Relaxed structures from a DFT study of the bcc Mo(110) / 7 atomic planes of N-terminated WC-type TaN(0001) / bcc Mo(110) junction

They can include metastable forms and reference structures, such as a clean host or a free molecule. Learned potentials proposed many of the starting structures, and made any amorphous part.

One of the parted halves (Mo75), relaxed in r2SCAN with the first 30 atoms held:
75
Lattice="7.735 0 0 0 13.5811 0 0 0 43" pbc="T T F"
Mo 2.312 0.812 33.641
Mo 4.89 1.717 33.641
Mo 7.469 2.623 33.641
Mo 2.312 3.528 33.641
Mo 4.89 4.434 33.641
Mo 7.469 5.339 33.641
Mo 2.312 6.244 33.641
Mo 4.89 7.15 33.641
Mo 7.469 8.055 33.641
Mo 2.312 8.961 33.641
Mo 4.89 9.866 33.641
Mo 7.469 10.771 33.641
Mo 2.312 11.677 33.641
Mo 4.89 12.582 33.641
Mo 7.469 13.488 33.641
Mo 6.18 0.812 35.872
Mo 1.023 1.717 35.872
Mo 3.601 2.623 35.872
Mo 6.18 3.528 35.872
Mo 1.023 4.434 35.872
Mo 3.601 5.339 35.872
Mo 6.18 6.244 35.872
Mo 1.023 7.15 35.872
Mo 3.601 8.055 35.872
Mo 6.18 8.961 35.872
Mo 1.023 9.866 35.872
Mo 3.601 10.771 35.872
Mo 6.18 11.677 35.872
Mo 1.023 12.582 35.872
Mo 3.601 13.488 35.872
Mo 6.178 0.813 27.043
Mo 1.022 1.718 27.043
Mo 3.601 2.624 27.043
Mo 6.18 3.529 27.043
Mo 1.023 4.434 27.043
Mo 3.6 5.34 27.043
Mo 6.179 6.244 27.043
Mo 1.023 7.15 27.043
Mo 3.601 8.056 27.042
Mo 6.179 8.961 27.043
Mo 1.022 9.867 27.043
Mo 3.601 10.773 27.043
Mo 6.18 11.678 27.043
Mo 1.022 12.583 27.043
Mo 3.6 13.489 27.042
Mo 2.312 0.812 29.167
Mo 4.89 1.718 29.167
Mo 7.468 2.623 29.167
Mo 2.312 3.529 29.167
Mo 4.89 4.434 29.167
Mo 7.468 5.34 29.167
Mo 2.312 6.245 29.167
Mo 4.89 7.15 29.167
Mo 7.468 8.056 29.167
Mo 2.312 8.961 29.167
Mo 4.89 9.867 29.167
Mo 7.468 10.772 29.167
Mo 2.312 11.677 29.167
Mo 4.89 12.583 29.167
Mo 7.468 13.488 29.167
Mo 6.179 0.812 31.41
Mo 1.023 1.718 31.409
Mo 3.601 2.623 31.41
Mo 6.179 3.529 31.409
Mo 1.023 4.434 31.409
Mo 3.601 5.339 31.409
Mo 6.179 6.245 31.409
Mo 1.023 7.15 31.41
Mo 3.601 8.056 31.409
Mo 6.179 8.961 31.409
Mo 1.023 9.866 31.409
Mo 3.601 10.772 31.409
Mo 6.179 11.677 31.41
Mo 1.023 12.582 31.409
Mo 3.601 13.488 31.409
